Relaxed structures: amorphous SiO2/HfO2 with an oxide layer of 50% Sr and 50% Tb

Each slab has the added oxide between SiO2 below and HfO2 above. Learned potentials melted, quenched and relaxed it. DFT then relaxed only its middle, for up to 12 steps.

A slab (Hf24O106Si24Sr4Tb4), relaxed in r2SCAN:
162
Lattice="10.5 0 0 0 10.5 0 0 0 29" pbc="T T F"
O 7.792 6.409 5.276
O 9.318 0.576 5.39
O 6.5 4.325 5.429
O 5.131 6.697 5.384
O 0.735 9.336 5.414
O 4.4 3.028 5.466
O 9.634 3.344 5.56
O 7.236 1.981 5.715
O 1.735 3.892 5.652
O 2.828 7.731 5.673
O 10.344 5.91 5.767
Si 6.416 5.857 5.851
Si 5.953 2.95 6.031
O 9.013 8.357 6.03
Si 8.843 1.992 6.05
Si 9.833 9.723 6.126
Si 0.259 4.372 6.171
Si 9.035 6.769 6.232
Si 2.049 9.017 6.271
Si 3.193 3.701 6.38
O 2.794 10.474 6.379
Si 3.943 6.858 6.487
O 3.531 5.275 6.861
O 3.059 2.506 7.502
O 6.294 5.914 7.48
O 9.304 1.963 7.619
O 5.747 2.725 7.62
Si 2.815 0.906 7.731
O 4.352 7.884 7.723
O 9.842 10.011 7.726
O 0.318 4.396 7.798
O 8.743 6.346 7.804
O 1.593 8.544 7.754
O 1.346 0.961 8.422
Si 10.226 0.905 8.453
O 3.918 0.04 8.617
Si 7.461 5.685 8.582
O 7.516 4.09 8.899
Si 4.111 8.914 8.967
Si 6.33 3.018 9.088
Si 0.496 4.955 9.334
O 1.031 6.491 9.266
Si 1.366 8.078 9.323
O 6.983 1.69 9.752
O 7.216 6.703 9.796
O 2.926 8.324 9.895
O 5.446 8.748 9.898
O 9.66 0.976 9.967
O 5.33 3.799 10.134
O 9.501 4.979 10.139
O 1.429 4.054 10.229
O 0.436 8.926 10.251
Si 8.268 1.381 10.703
Si 6.18 7.538 10.665
O 5.159 6.354 11.244
Si 8.794 4.333 11.441
Si 5.661 4.775 11.403
O 8.681 2.713 11.515
O 7.911 0.191 11.716
O 7.248 4.812 11.721
O 6.813 8.202 11.991
Sr 0.726 10.208 12.156
Sr 1.891 4.314 12.416
O 4.761 4.218 12.632
O 9.726 4.749 12.699
Si 7.687 9.418 12.732
O 9.126 8.844 13.13
O 2.136 2.041 13.172
Sr 4.537 8.024 13.532
O 2.246 8.694 13.682
O 6.618 9.881 13.864
Si 4.98 4.285 14.285
Si 9.671 4.866 14.353
Si 2.835 2.209 14.598
O 5.272 5.835 14.641
O 0.591 5.616 14.661
O 6.019 3.207 14.831
O 3.448 3.768 14.766
O 8.501 5.88 14.814
Tb 10.301 7.876 14.769
O 0.3 10.438 14.75
O 3.96 1.053 14.9
O 9.651 3.343 14.927
Tb 6.218 1.063 15.274
Tb 2.365 9.931 15.388
Hf 10.125 1.527 15.744
O 1.688 2.031 15.77
Tb 6.864 6.903 15.909
O 8.31 0.73 15.963
O 8.543 8.372 16.008
O 4.901 8.539 16.059
O 1.226 8.326 16.513
Sr 1.484 4.358 16.835
O 6.368 0.124 17.436
Hf 8.352 9.719 17.425
O 10.311 0.22 17.515
O 9.762 5.472 17.54
O 9.872 2.751 17.587
O 6.627 5.373 17.588
O 3.59 5.49 17.583
O 3.477 2.619 17.734
O 6.664 2.824 17.771
O 3.016 10.085 17.768
Hf 4.939 9.249 17.916
Hf 4.892 3.959 18.092
Hf 8.377 4.109 18.09
O 6.857 8.127 18.096
Hf 1.073 9.238 18.256
O 9.68 8.363 18.658
Hf 3.083 1.353 19.243
Hf 6.575 1.38 19.234
Hf 10.214 1.569 19.245
O 1.379 5.394 19.248
Hf 10.197 6.484 19.205
O 8.343 0.365 19.259
Hf 3.106 6.323 19.338
Hf 6.468 6.548 19.294
O 4.888 0.243 19.472
O 4.702 7.885 19.499
O 1.318 0.253 19.599
O 8.312 5.687 19.605
O 1.593 7.873 19.647
O 1.403 2.703 19.724
O 8.465 2.93 19.749
O 4.921 5.306 19.701
O 4.944 2.764 19.776
O 3.157 1.652 21.381
O 6.658 1.653 21.382
O 10.16 1.651 21.381
O 3.161 6.904 21.372
O 6.662 6.904 21.374
O 10.16 6.903 21.373
O 3.157 4.178 21.568
O 6.659 4.18 21.57
O 10.16 4.178 21.571
O 3.165 9.431 21.569
O 6.663 9.432 21.567
O 10.16 9.43 21.57
Hf 1.408 3.061 21.863
Hf 4.908 3.064 21.86
Hf 8.408 3.063 21.862
Hf 1.412 8.315 21.853
Hf 4.913 8.315 21.854
Hf 8.41 8.315 21.856
Hf 3.163 0.399 22.963
Hf 6.662 0.399 22.964
Hf 10.161 0.398 22.964
Hf 3.159 5.651 22.956
Hf 6.66 5.652 22.958
Hf 10.161 5.651 22.958
O 1.408 1.691 23.339
O 4.905 1.696 23.336
O 8.412 1.694 23.336
O 1.409 6.944 23.326
O 4.91 6.947 23.328
O 8.413 6.944 23.33
O 1.411 4.501 23.387
O 4.908 4.506 23.382
O 8.409 4.503 23.385
O 1.413 9.749 23.383
O 4.915 9.752 23.385
O 8.408 9.75 23.388

A slab (Hf24O106Si24Sr4Tb4), relaxed in r2SCAN:
162
Lattice="10.5 0 0 0 10.5 0 0 0 29" pbc="T T F"
O 3.676 7.601 5.08
O 3.082 10.198 5.214
O 5.307 5.463 5.295
O 2.122 2.226 5.377
O 2.661 4.949 5.37
O 0.123 4.007 5.572
O 5.762 9.239 5.587
Si 3.829 6.07 5.677
O 0.396 0.261 5.805
O 7.866 4.524 5.829
O 7.292 7.121 5.82
Si 4.127 9.036 5.759
O 8.884 2.026 5.93
Si 1.704 3.715 5.933
O 8.358 9.813 5.884
Si 1.979 0.696 5.952
Si 6.698 5.622 6.176
Si 9.169 3.607 6.254
Si 7.172 8.71 6.253
Si 9.377 0.523 6.382
O 3.804 6.419 7.26
O 4.008 9.13 7.376
O 2.336 0.606 7.547
O 1.901 3.538 7.536
O 6.119 5.39 7.728
O 9.402 3.874 7.839
O 7.287 8.563 7.887
O 9.405 0.626 8.009
O 8.967 6.445 8.123
Si 3.455 10.267 8.371
Si 4.685 5.792 8.451
Si 9.754 5.168 8.744
O 0.86 5.498 8.796
Si 8.414 7.812 8.797
O 4.608 0.813 8.894
Si 2.043 4.363 8.913
O 3.631 4.706 9.033
O 9.636 8.81 9.124
Si 9.419 10.396 9.414
O 2.671 9.609 9.596
O 4.998 6.712 9.759
O 6.611 2.332 9.881
O 8.027 0.147 10.145
Si 5.157 1.684 10.151
O 1.694 3.46 10.214
O 0.094 0.447 10.34
O 9.431 4.875 10.295
O 7.874 7.319 10.259
O 2.036 7.147 10.57
O 4.117 2.718 10.802
Si 2.49 8.613 10.834
Si 7.397 1.346 11.067
Si 4.655 7.015 11.313
O 5.763 0.761 11.382
O 8.499 2.583 11.447
Si 2.606 2.751 11.373
O 2.243 1.172 11.541
O 4.01 8.52 11.521
Si 8.864 4.131 11.619
Si 0.9 0.334 11.714
Si 7.614 6.747 11.748
O 7.52 5.082 11.907
O 1.41 9.287 11.925
O 6.099 7.267 12.09
O 3.889 5.915 12.193
Sr 0.571 6.563 12.277
O 7.807 0.561 12.596
O 2.337 3.385 12.793
O 9.904 4.422 12.832
O 8.615 7.196 12.911
O 10.498 0.886 12.953
Sr 5.816 9.575 13.087
Si 8.988 1.022 13.585
Si 3.682 5.893 13.838
O 2.1 5.676 14.183
O 8.667 2.479 14.284
Tb 1.043 3.736 14.412
O 4.774 4.865 14.427
O 4.039 7.411 14.398
Sr 7.759 5.104 14.525
O 8.933 0.063 14.918
O 5.36 9.726 15.412
O 2.613 10.074 15.65
O 0.213 2.087 15.901
O 2.837 2.669 15.862
O 9.854 5.398 15.924
Tb 4.893 3.457 16.039
Hf 3.808 8.574 15.966
Hf 8.651 1.73 16.218
O 6.62 2.035 16.17
Sr 9.655 8.693 16.375
Hf 1.779 1.127 16.573
O 6.347 5.184 16.743
O 2.374 7.483 17.126
Tb 5.958 0.15 17.241
O 8.202 0.185 17.482
O 0.622 10.071 17.499
O 9.028 3.115 17.762
Hf 10.001 4.987 17.768
O 4.959 8.616 17.755
O 4.971 3.495 18.278
O 1.545 4.666 18.303
O 8.305 8.341 18.408
O 1.79 1.632 18.596
Hf 6.068 5.196 18.643
O 4.406 0.783 18.692
O 8.289 5.365 18.785
Hf 2.22 6.689 18.794
O 0.054 6.693 18.882
O 4.208 6.228 18.998
O 6.99 1.378 19.506
Tb 1.234 10.131 19.481
Hf 8.332 10.209 19.477
Hf 1.499 3.198 19.642
Hf 5.014 8.089 19.618
Hf 8.466 2.819 19.675
O 9.704 1.215 19.769
Hf 5.042 2.234 19.773
Hf 8.649 7.102 19.822
O 6.574 6.796 19.878
O 2.926 8.466 19.951
O 6.649 3.779 20.211
O 10.16 3.876 20.219
O 6.605 9.309 20.231
O 3.293 3.386 20.313
O 9.926 9.012 20.262
O 4.893 0.081 21.845
O 8.384 0.081 21.847
O 1.393 0.079 21.851
O 1.395 5.33 21.855
O 4.897 5.333 21.857
O 8.386 5.331 21.859
O 1.397 2.801 22.044
O 4.894 2.804 22.049
O 8.392 2.805 22.047
O 1.396 8.051 22.046
O 4.899 8.051 22.05
O 8.395 8.051 22.047
Hf 3.146 3.918 22.337
Hf 6.643 3.921 22.34
Hf 10.146 3.918 22.336
Hf 3.148 9.165 22.33
Hf 6.645 9.167 22.331
Hf 10.145 9.166 22.332
Hf 1.395 1.329 23.434
Hf 4.894 1.327 23.433
Hf 8.391 1.33 23.433
Hf 1.396 6.581 23.438
Hf 4.897 6.58 23.443
Hf 8.394 6.581 23.442
O 3.147 0.031 23.803
O 6.64 0.034 23.805
O 10.138 0.034 23.803
O 3.146 5.283 23.812
O 6.643 5.284 23.821
O 10.146 5.284 23.81
O 3.142 2.473 23.863
O 6.643 2.476 23.863
O 10.146 2.474 23.856
O 3.146 7.726 23.861
O 6.648 7.729 23.865
O 10.146 7.727 23.861

A slab (Hf24O106Si24Sr4Tb4), relaxed in r2SCAN:
162
Lattice="10.5 0 0 0 10.5 0 0 0 29" pbc="T T F"
O 2.317 4.683 5.089
O 4.77 3.497 5.282
O 10.159 4.002 5.251
O 4.715 6.122 5.36
O 7.372 3.883 5.641
Si 3.841 4.795 5.681
O 1.594 2.268 5.863
Si 1.159 3.825 5.877
O 6.919 7.622 5.893
O 6.469 1.469 6.114
O 2.811 0.039 6.235
Si 6.066 3.047 6.165
Si 8.874 3.632 6.203
O 8.157 9.908 6.236
Si 5.41 7.195 6.369
O 4.389 8.449 6.437
O 8.982 2.022 6.496
O 9.612 7.793 6.65
Si 7.846 0.887 6.792
Si 8.081 8.376 6.777
Si 2.26 1.358 7.011
Si 3.17 9.232 7.128
O 3.602 4.779 7.28
O 1.856 8.238 7.295
O 1.033 4.197 7.464
O 8.996 4.578 7.525
O 5.712 3.369 7.737
O 3.384 2.216 7.824
Si 0.318 7.854 7.77
O 5.585 6.609 7.884
O 1.217 0.791 8.114
Si 4.162 3.597 8.223
O 7.567 8.204 8.336
O 7.768 0.681 8.377
Si 10.361 4.846 8.378
O 0.245 6.421 8.544
O 3.718 9.927 8.505
O 10.392 9.069 8.747
Si 6.374 7.423 9.072
Si 0.474 10.449 9.322
O 9.798 0.957 9.734
Si 8.229 1.308 9.777
O 4.123 3.807 9.799
O 10.376 4.217 9.842
O 5.452 8.505 9.793
O 8.106 2.922 9.859
Si 4.135 9.4 10.027
O 6.976 6.443 10.18
Sr 1.621 2.417 10.573
O 1.373 10.389 10.625
Si 9.178 3.647 10.863
O 3.617 6.031 10.949
O 3.147 8.468 10.937
O 4.473 0.164 10.979
O 7.433 0.711 11.027
Si 4.332 4.635 11.205
O 8.456 4.861 11.604
Si 7.14 5.781 11.643
O 9.977 2.621 11.736
O 5.83 4.795 11.799
Si 3.451 7.248 12.041
O 3.338 3.792 12.15
O 8.521 9.272 12.282
Si 7.66 0.132 12.527
Si 4.641 0.163 12.623
Tb 1.362 9.394 12.747
O 1.949 1.697 12.813
O 7.467 6.85 12.834
O 2.093 7.168 12.922
O 4.749 7.331 12.938
O 4.628 1.734 13.049
O 6.149 10.171 13.062
Si 3.238 2.575 13.231
O 10.101 7.602 13.337
Si 8.562 8.031 13.361
O 3.496 9.883 13.416
O 8.297 1.11 13.619
O 0.233 4.349 13.768
Tb 10.415 2.134 13.908
Hf 0.718 6.076 14.313
O 0.739 10.242 14.549
O 3.099 3.064 14.703
Tb 5.817 7.713 14.81
O 7.913 8.503 14.752
Sr 6.862 0.815 15.648
Sr 2.731 0.728 15.69
O 2.073 5.809 15.752
O 0.61 2.311 15.906
O 10.109 6.513 15.972
O 5.401 5.959 16.108
Tb 3.692 4.432 16.215
O 5.372 9.343 16.202
O 5.064 2.384 16.472
Sr 10.229 9.197 16.646
O 9.042 0.936 17.365
Hf 0.609 5.75 17.493
O 1.969 4.061 17.715
O 1.509 0.628 17.798
Hf 0.125 2.189 17.762
O 9.864 4.094 17.831
O 7.134 7.65 17.839
O 7.091 4.116 17.936
O 1.435 7.601 17.872
O 6.477 0.606 18.099
Hf 6.006 5.921 18.053
Hf 5.635 9.159 18.184
Hf 5.658 2.578 18.331
O 4.547 4.476 18.448
O 4.599 7.291 18.672
O 3.815 9.682 18.762
O 9.577 6.157 19.111
O 9.285 9.359 19.074
Hf 8.207 0.616 19.302
O 3.983 2.118 19.313
Hf 2.7 7.769 19.347
Hf 8.511 4.158 19.381
Hf 2.568 0.59 19.463
O 9.374 2.277 19.548
Hf 2.849 3.946 19.484
Hf 8.357 7.681 19.516
O 2.006 5.834 19.839
O 1.532 2.411 19.895
O 7.032 5.871 19.91
O 6.831 9.31 19.935
O 6.928 2.409 19.955
O 1.631 9.361 20.027
O 2.87 0.618 21.574
O 8.122 0.611 21.582
O 2.868 4.12 21.579
O 8.119 4.117 21.582
O 2.864 7.627 21.577
O 8.116 7.616 21.581
O 0.345 0.619 21.769
O 5.596 0.618 21.775
O 0.343 4.12 21.77
O 5.596 4.118 21.776
O 0.34 7.62 21.77
O 5.591 7.618 21.773
Hf 1.461 2.369 22.06
Hf 6.711 2.367 22.068
Hf 1.457 5.871 22.061
Hf 6.708 5.87 22.067
Hf 1.46 9.37 22.058
Hf 6.709 9.368 22.066
Hf 4.124 0.617 23.16
Hf 9.379 0.615 23.162
Hf 4.124 4.117 23.163
Hf 9.376 4.117 23.163
Hf 4.121 7.619 23.161
Hf 9.374 7.618 23.163
O 2.832 2.37 23.531
O 8.085 2.37 23.538
O 2.828 5.873 23.532
O 8.082 5.87 23.536
O 2.831 9.374 23.532
O 8.082 9.367 23.539
O 0.025 2.367 23.583
O 5.272 2.367 23.589
O 0.022 5.869 23.586
O 5.269 5.869 23.589
O 0.024 9.368 23.585
O 5.272 9.366 23.588

A slab (Hf24O106Si24Sr4Tb4), relaxed in r2SCAN:
162
Lattice="10.5 0 0 0 10.5 0 0 0 29" pbc="T T F"
O 1.498 8.148 5.057
O 4.139 8.991 5.187
O 9.318 9.075 5.159
O 6.758 9.815 5.426
O 3.448 6.298 5.477
Si 2.994 7.885 5.66
Si 0.307 8.926 5.848
O 0.81 10.486 5.951
Si 5.265 9.789 6.113
Si 8.231 9.89 6.085
O 5.073 0.924 6.287
O 8.931 0.849 6.476
O 4.364 3.748 6.518
O 0.397 2.699 6.729
Si 3.603 5.219 6.738
Si 0.012 1.104 6.84
Si 4.455 2.186 7.124
O 2.082 4.79 7.168
O 2.952 1.601 7.323
O 2.825 8.132 7.268
O 10.45 8.149 7.266
O 5.263 8.869 7.49
O 8.076 9.159 7.518
Si 1.056 3.74 7.838
O 4.382 6.175 7.845
O 8.307 6.559 7.937
Si 4.171 7.804 8.126
Si 9.045 8.014 8.096
O 0.596 0.721 8.338
O 5.297 2.321 8.523
O 6.665 4.502 8.638
O 10.365 4.466 8.644
Si 2.056 1.378 8.656
O 1.826 2.972 9.043
Si 7.588 5.736 9.119
Si 5.631 3.605 9.507
O 6.49 6.75 9.728
O 9.136 8.215 9.698
O 4.148 7.632 9.769
O 2.624 0.776 9.98
O 4.596 4.804 10.039
Si 10.115 4.572 10.235
O 8.57 5.13 10.28
Si 5.074 6.337 10.402
O 6.141 2.893 10.879
O 10.203 3.158 10.938
O 0.617 5.579 11.039
Sr 3.144 9.394 11.245
Si 8.717 8.528 11.26
O 7.68 9.69 11.574
O 5.095 0.484 11.659
Tb 1.681 2.421 11.917
O 10.224 8.821 11.873
Si 5.177 2.037 12.008
O 5.402 6.433 11.986
O 8.074 7.163 11.982
O 2.512 7.036 12.244
O 3.844 2.862 12.328
Sr 8.303 3.136 12.426
Si 1.263 6.097 12.455
O 2.007 0.511 12.735
Si 6.824 6.646 12.908
O 6.204 2.094 13.324
O 1.681 4.741 13.347
Tb 6.345 9.989 13.28
O 0.081 6.777 13.409
Si 10.457 8.444 13.442
O 10.423 2.488 13.465
O 7.173 5.238 13.68
O 3.958 9.483 13.677
O 6.308 7.796 13.912
Si 2.494 10.147 13.992
O 1.374 8.928 14.06
O 9.153 8.923 14.238
Sr 3.892 7.176 14.356
Si 0.154 2.313 15.041
Tb 5.527 3.459 14.961
Si 2.031 4.594 14.976
O 7.337 0.137 15.205
O 3.639 4.652 15.241
O 2.57 0.444 15.367
O 1.656 3.04 15.383
O 10.455 0.781 15.51
Sr 9.154 5.905 15.552
O 1.299 5.784 15.814
O 9.704 3.328 15.923
Hf 9.114 9.873 16.079
O 4.722 1.872 16.187
O 2.98 8.211 16.35
O 10.047 8.104 16.509
O 6.915 2.956 16.67
Hf 6.482 0.874 16.85
Hf 3.089 10.075 17.009
Hf 1.302 7.479 17.273
O 8.763 0.988 17.477
O 7.392 9.386 17.518
Tb 3.284 3.176 17.567
O 8.542 4.918 17.849
O 4.941 10.231 17.762
O 5.002 4.774 17.857
Hf 9.799 3.209 17.981
O 1.431 9.408 18.042
O 1.222 3.966 18.139
O 2.738 1.171 18.371
Hf 6.517 3.451 18.596
O 2.76 6.605 18.645
O 0.115 6.677 18.804
O 5.538 7.643 18.762
Si 6.831 8.608 18.849
O 6.644 1.324 18.874
O 0.045 1.701 19.191
O 4.703 2.609 19.211
O 8.064 7.708 19.333
O 8.348 2.86 19.382
Hf 4.643 5.985 19.386
Hf 8.619 0.836 19.526
Hf 1.322 0.204 19.612
Hf 4.758 0.658 19.601
Hf 1.426 5.353 19.624
Hf 8.661 5.906 19.58
O 6.638 4.993 19.989
O 6.575 9.741 20.054
O 10.035 9.898 20.132
O 3.235 4.611 20.15
O 10.118 4.57 20.185
O 3.188 9.949 20.185
O 1.405 0.63 21.765
O 4.89 0.622 21.76
O 8.41 0.624 21.765
O 1.407 5.879 21.76
O 4.907 5.875 21.763
O 8.388 5.878 21.765
O 4.899 3.346 21.946
O 1.401 3.356 21.962
O 8.395 3.352 21.952
O 1.405 8.602 21.952
O 4.903 8.598 21.954
O 8.407 8.602 21.962
Hf 3.153 4.469 22.244
Hf 6.645 4.471 22.247
Hf 10.148 4.467 22.245
Hf 3.154 9.72 22.245
Hf 6.653 9.713 22.244
Hf 10.157 9.721 22.251
Hf 1.401 1.883 23.349
Hf 4.897 1.882 23.341
Hf 8.398 1.885 23.343
Hf 1.405 7.135 23.343
Hf 4.902 7.131 23.347
Hf 8.402 7.131 23.349
O 3.149 0.591 23.721
O 6.648 0.591 23.707
O 10.155 0.593 23.723
O 3.155 5.842 23.715
O 6.647 5.839 23.726
O 10.15 5.842 23.711
O 3.155 3.034 23.772
O 6.645 3.032 23.772
O 10.143 3.032 23.771
O 3.152 8.284 23.773
O 6.652 8.281 23.774
O 10.157 8.281 23.774

A slab (Hf24O106Si24Sr4Tb4), relaxed in r2SCAN:
162
Lattice="10.5 0 0 0 10.5 0 0 0 29" pbc="T T F"
O 9.98 6.447 5.127
O 8.835 9.25 5.147
O 1.002 4.284 5.473
O 8.344 1.584 5.554
Si 9.176 7.733 5.765
O 4.013 0.08 5.928
O 3.7 4.014 5.89
O 8.813 4.104 5.868
O 5.351 8.254 5.921
O 2.123 1.965 5.993
Si 10.143 5.045 5.967
O 7.734 7.048 5.957
Si 8.335 0.041 6.076
O 6.27 3.27 6.139
Si 2.203 3.553 6.298
Si 7.845 2.907 6.389
O 1.362 9.98 6.352
O 6.756 10.362 6.416
O 5.545 5.747 6.508
Si 5.262 9.753 6.544
Si 2.582 0.539 6.581
Si 6.294 7.138 6.638
Si 5.084 4.227 6.707
O 10.095 8.07 7.062
O 9.394 0.018 7.331
Si 0.196 9.522 7.417
O 10.331 5.324 7.569
O 1.98 3.914 7.887
O 7.871 2.614 8.004
O 4.989 9.603 8.131
O 2.798 0.661 8.18
O 6.611 7.559 8.185
O 4.756 4.007 8.276
Si 0.583 4.335 8.616
O 10.26 2.956 8.789
O 0.914 9.46 8.866
Si 5.921 8.705 9.124
Si 8.746 2.848 9.305
Si 1.935 0.112 9.466
O 8.163 4.252 9.823
O 7.161 9.388 9.836
Si 4.771 4.373 9.862
O 0.896 4.943 10.072
O 3.475 5.29 10.19
O 4.879 7.923 10.154
O 0.903 1.027 10.346
O 8.792 1.76 10.491
O 5.992 5.609 10.505
O 3.066 10.048 10.461
O 5.105 3.119 10.735
Si 7.606 5.142 11.023
Si 2.127 5.185 11.116
O 8.422 6.478 11.18
Tb 8.621 8.641 11.22
Si 10.12 1.241 11.355
Si 5.34 6.985 11.38
O 1.756 6.556 11.882
O 2.397 3.912 12.095
O 6.472 7.999 12.118
Si 3.026 10.131 12.079
O 9.587 10.436 12.118
O 6.76 0.219 12.345
O 2.901 1.2 12.426
O 10.471 2.392 12.43
O 7.413 4.332 12.384
Tb 6.223 2.456 12.522
O 1.802 9.201 12.535
O 4.494 6.401 12.583
O 4.381 9.523 12.761
Si 1.212 7.722 12.945
O 10.115 7.786 12.938
Si 5.989 9.421 12.885
Si 2.896 2.701 13.078
O 4.375 2.925 13.673
Sr 8.755 5.965 13.935
Si 0.204 2.695 14.044
Tb 8.319 0.369 14.292
O 1.836 2.642 14.303
O 6.679 9.192 14.316
O 10.07 4.085 14.449
O 1.924 7.358 14.356
Hf 3.744 6.551 14.534
O 6.966 2.059 14.57
O 10.102 1.477 14.924
O 4.998 7.554 15.556
Tb 5.008 2.656 15.93
O 3.325 5.287 15.871
Sr 8.372 3.339 16.218
O 5.777 4.575 16.222
O 8.409 5.697 16.22
O 4.862 0.175 16.322
Hf 6.136 9.152 16.32
O 8.029 10.117 16.304
Sr 1.272 0.776 17.061
Sr 1.475 6.014 17.441
Hf 4.871 5.9 17.506
O 3.382 2.183 17.656
O 6.52 7.508 17.719
O 9.728 1.942 17.776
O 6.538 2.161 17.757
O 3.43 7.405 17.772
O 9.866 7.052 18.031
Hf 8.106 6.067 18.091
Hf 8.41 0.39 18.244
O 10.191 9.879 18.218
O 6.41 10.041 18.188
Hf 4.599 0.591 18.424
O 2.859 10.077 18.398
O 3.653 4.82 18.652
O 1.091 4.119 18.81
O 8.609 4.231 18.85
O 6.294 5.073 18.794
Hf 2.879 3.212 19.372
Hf 6.69 3.243 19.433
Hf 10.123 2.968 19.455
Hf 3.202 8.398 19.473
Hf 9.945 8.363 19.486
Hf 6.455 8.537 19.625
O 8.256 9.619 19.785
O 8.244 1.873 19.946
O 4.815 2.158 19.888
O 1.338 7.573 19.897
O 1.306 1.863 19.968
O 8.185 7.134 19.981
O 4.868 7.205 20.002
O 4.792 9.745 19.955
O 3.039 3.127 21.623
O 6.544 3.131 21.625
O 10.041 3.128 21.619
O 3.055 8.381 21.63
O 6.55 8.382 21.635
O 10.046 8.377 21.632
O 3.046 0.605 21.82
O 6.546 0.608 21.826
O 10.046 0.603 21.814
O 3.046 5.857 21.817
O 6.545 5.858 21.825
O 10.046 5.856 21.818
Hf 1.295 1.722 22.104
Hf 4.795 1.723 22.111
Hf 8.297 1.723 22.107
Hf 1.296 6.973 22.112
Hf 4.797 6.974 22.117
Hf 8.297 6.976 22.117
Hf 3.042 4.387 23.204
Hf 6.544 4.388 23.209
Hf 10.043 4.386 23.202
Hf 3.047 9.639 23.212
Hf 6.547 9.64 23.216
Hf 10.048 9.641 23.21
O 1.294 0.29 23.635
O 4.794 0.29 23.64
O 8.301 0.291 23.637
O 1.292 3.097 23.573
O 4.793 3.097 23.578
O 8.295 3.099 23.576
O 1.294 5.537 23.633
O 4.791 5.536 23.64
O 8.296 5.538 23.637
O 1.299 8.348 23.581
O 8.298 8.349 23.589
O 4.798 8.35 23.586

A slab (Hf24O106Si24Sr4Tb4), relaxed in r2SCAN:
162
Lattice="10.5 0 0 0 10.5 0 0 0 29" pbc="T T F"
O 6.786 10.088 5.306
O 1.712 0.873 5.434
O 9.535 0.22 5.511
O 4.285 0.281 5.499
O 4.627 8.132 5.565
O 4.343 5.45 5.812
O 7.779 2.079 5.865
O 3.583 2.873 5.857
O 2.183 6.984 5.88
Si 5.308 9.598 5.916
Si 8.001 0.454 6.043
Si 3.167 1.306 6.066
Si 0.483 0.132 6.245
O 9.868 6.897 6.19
Si 3.774 6.914 6.276
O 8.024 4.979 6.456
O 0.832 9.074 6.519
Si 4.42 4.039 6.64
Si 0.841 7.464 6.668
Si 7.532 3.424 6.789
O 5.934 3.531 6.847
Si 8.569 6.41 7.079
O 7.524 7.674 7.321
O 5.565 9.463 7.513
O 7.997 10.326 7.573
O 0.487 0.898 7.692
O 3.092 1.121 7.671
O 3.866 6.94 7.921
O 8.294 2.97 8.14
Si 7.041 9.083 8.075
O 3.903 4.361 8.154
O 1.005 6.893 8.192
Si 1.804 0.98 8.637
O 9.058 6.115 8.589
Si 3.947 5.738 9.027
O 2.069 10.006 9.235
O 7.015 9.083 9.672
O 1.666 2.039 9.791
Si 8.335 2.901 9.775
O 5.348 5.762 9.832
Si 1.385 6.845 9.822
O 2.609 5.786 9.945
Sr 9.555 9.87 9.941
Si 9.146 5.598 10.102
O 6.879 3.529 10.222
O 9.465 4.029 10.231
O 8.787 1.533 10.399
O 0.013 6.361 10.614
O 4.415 9.021 10.593
Si 2.854 9.474 10.584
O 1.885 8.14 10.662
Si 6.342 4.937 10.845
O 7.76 5.835 10.946
Si 6.031 9.22 11.11
Si 2.19 1.913 11.353
O 3.464 2.916 11.409
O 6.041 0.317 11.501
O 2.615 0.272 11.59
O 6.712 8.244 12.127
O 9.5 9.726 12.124
O 5.46 4.588 12.155
O 0.996 2.347 12.274
Si 4.28 3.537 12.7
Tb 9.528 1.286 12.831
Si 6.065 0.972 13.001
Sr 0.471 4.766 13.058
O 5.049 2.234 13.284
O 0.64 7.439 13.345
O 7.454 1.615 13.44
Tb 8.827 8.014 13.47
O 3.306 4.143 13.796
O 5.481 10.299 13.968
O 0.073 0.702 14.531
O 9.805 3.322 14.566
O 8.982 5.993 14.555
Sr 2.159 10.208 14.637
Si 1.399 7.23 14.748
O 3.052 7.468 14.729
O 8.302 9.236 15.081
O 1.153 5.66 15.18
Sr 6.92 3.115 15.45
Si 5.443 10.39 15.606
O 0.886 8.321 15.83
O 4.114 0.656 15.99
Hf 10.407 2.02 16.02
Tb 2.896 4.427 16.036
O 6.811 0.669 16.093
Hf 9.706 5.159 16.21
O 5.065 5.435 16.315
O 5.604 8.916 16.257
O 1.746 1.369 16.432
Hf 4.232 7.439 16.395
Si 8.098 10.122 16.365
O 9.296 0.559 16.901
O 8.796 3.299 16.937
O 0.864 3.77 16.887
O 2.719 6.357 17.343
O 3.129 8.99 17.263
O 8.022 5.897 17.377
O 10.483 6.442 17.601
Hf 2.857 0.476 17.81
O 3.333 3.077 17.752
O 7.892 9.411 17.807
Hf 1.2 8.102 17.91
O 6.316 3.215 18.021
Hf 6.221 5.284 18.092
O 0.982 10.091 18.294
O 5.113 7.177 18.36
O 4.789 0.717 18.732
Hf 1.159 3.227 18.846
O 10.193 1.815 18.922
Tb 6.016 9.283 18.919
Hf 8.438 2.984 18.974
Hf 9.5 10.283 19.028
Hf 9.07 6.453 19.145
Hf 4.522 2.683 19.242
O 10.005 4.401 19.213
O 10.041 8.294 19.194
Hf 3.463 6.237 19.267
O 2.42 1.594 19.544
O 4.857 4.741 19.476
O 7.8 1.064 19.599
O 2.347 7.861 19.622
O 2.235 4.691 19.695
O 7.586 4.8 19.658
O 7.486 7.841 19.714
O 3.687 2.882 21.284
O 8.938 2.878 21.28
O 3.687 6.381 21.283
O 8.937 6.377 21.281
O 3.687 9.879 21.283
O 8.936 9.877 21.281
O 1.159 2.878 21.479
O 6.409 2.877 21.478
O 1.159 6.38 21.478
O 6.408 6.377 21.476
O 1.159 9.88 21.479
O 6.408 9.878 21.476
Hf 2.271 1.129 21.767
Hf 7.521 1.128 21.763
Hf 2.272 4.631 21.767
Hf 7.522 4.628 21.763
Hf 2.273 8.13 21.766
Hf 7.521 8.128 21.764
Hf 4.936 2.878 22.868
Hf 10.184 2.877 22.867
Hf 4.935 6.377 22.867
Hf 10.184 6.377 22.866
Hf 4.935 9.877 22.868
Hf 10.185 9.877 22.867
O 3.638 1.131 23.241
O 8.887 1.13 23.238
O 3.638 4.634 23.243
O 8.888 4.629 23.239
O 3.638 8.131 23.242
O 8.887 8.128 23.238
O 0.83 1.127 23.291
O 6.08 1.127 23.289
O 0.828 4.628 23.289
O 6.08 4.627 23.289
O 0.83 8.128 23.291
O 6.081 8.127 23.287
